Relaxed structures: Fm-3m HfO2(111) on P42/mnm TiO2(100)

5 cells of HfO2(111) on 4 of TiO2(100), with [1-21] along [001]; the film is strained by +3.0% and −4.1% in the plane and +1.0% along its normal. The learned potential PET-MAD placed the film on the substrate, for up to three pairs of terminations. DFT then relaxed up to 6 Å on each side of the interface, with the rest of the substrate held and the rest of the film rigid, and the same atoms of each slab alone.

The strained slab of Fm-3m HfO2(111) alone (35 Hf and 70 O atoms), relaxed in r2SCAN+rVV10:
105
Lattice="-5.9148 0 0 -2.9574 -9.175 0 0 0 33.6" pbc="T T F"
O -5.747 -7.959 7.199
O -2.79 -6.123 7.199
O -5.747 -4.29 7.199
O -2.789 -2.452 7.199
O -5.747 -0.616 7.199
Hf -7.661 -7.959 8.014
Hf -4.703 -6.122 8.014
Hf -1.745 -4.288 8.014
Hf -4.702 -2.452 8.015
Hf -1.746 -0.617 8.013
O -3.777 -7.957 8.759
O -6.735 -6.123 8.759
O -3.777 -4.287 8.758
O -0.818 -2.453 8.758
O -3.778 -0.619 8.759
O -7.598 -7.958 10.158
O -4.641 -6.122 10.158
O -1.684 -4.288 10.158
O -4.64 -2.453 10.159
O -1.684 -0.618 10.157
Hf -3.672 -7.958 10.911
Hf -6.63 -6.123 10.911
Hf -3.673 -4.288 10.911
Hf -6.63 -2.453 10.911
Hf -3.672 -0.618 10.911
O -5.654 -7.958 11.659
O -2.697 -6.123 11.659
O -5.655 -4.288 11.659
O -2.697 -2.452 11.659
O -5.655 -0.618 11.659
O -3.566 -7.957 13.119
O -6.523 -6.122 13.119
O -3.566 -4.287 13.119
O -6.523 -2.452 13.119
O -3.566 -0.617 13.119
Hf -5.562 -7.956 13.863
Hf -2.604 -6.121 13.863
Hf -5.562 -4.287 13.863
Hf -2.604 -2.451 13.863
Hf -5.562 -0.617 13.863
O -7.559 -7.957 14.607
O -4.601 -6.123 14.607
O -1.644 -4.288 14.607
O -4.601 -2.453 14.607
O -1.644 -0.618 14.607
O -5.538 -7.957 16.057
O -2.58 -6.122 16.057
O -5.538 -4.287 16.057
O -2.58 -2.452 16.057
O -5.538 -0.617 16.057
Hf -7.533 -7.956 16.801
Hf -4.576 -6.121 16.801
Hf -1.619 -4.287 16.801
Hf -4.576 -2.451 16.801
Hf -1.619 -0.617 16.801
O -3.616 -7.957 17.545
O -6.573 -6.123 17.545
O -3.616 -4.288 17.545
O -6.573 -2.453 17.545
O -3.616 -0.618 17.545
O -7.509 -7.957 18.994
O -4.552 -6.122 18.994
O -1.594 -4.287 18.994
O -4.552 -2.452 18.994
O -1.594 -0.617 18.994
Hf -3.59 -7.956 19.739
Hf -6.548 -6.121 19.739
Hf -3.59 -4.287 19.739
Hf -6.548 -2.451 19.739
Hf -3.59 -0.617 19.739
O -5.587 -7.957 20.483
O -2.63 -6.123 20.483
O -5.587 -4.288 20.483
O -2.63 -2.453 20.483
O -5.587 -0.618 20.483
O -3.502 -7.958 21.941
O -6.459 -6.123 21.941
O -3.502 -4.288 21.941
O -6.459 -2.453 21.941
O -3.502 -0.618 21.941
Hf -5.484 -7.957 22.687
Hf -2.526 -6.122 22.687
Hf -5.484 -4.287 22.687
Hf -2.526 -2.452 22.687
Hf -5.484 -0.617 22.687
O -7.475 -7.958 23.442
O -4.517 -6.123 23.442
O -1.56 -4.288 23.442
O -4.517 -2.453 23.442
O -1.56 -0.618 23.442
O -5.381 -7.96 24.841
O -2.423 -6.125 24.841
O -5.381 -4.29 24.841
O -2.423 -2.455 24.841
O -5.381 -0.62 24.841
Hf -7.419 -7.965 25.584
Hf -4.462 -6.13 25.584
Hf -1.504 -4.295 25.584
Hf -4.462 -2.46 25.584
Hf -1.504 -0.625 25.584
O -3.412 -7.957 26.407
O -6.369 -6.122 26.407
O -3.412 -4.287 26.407
O -6.369 -2.452 26.407
O -3.412 -0.617 26.407
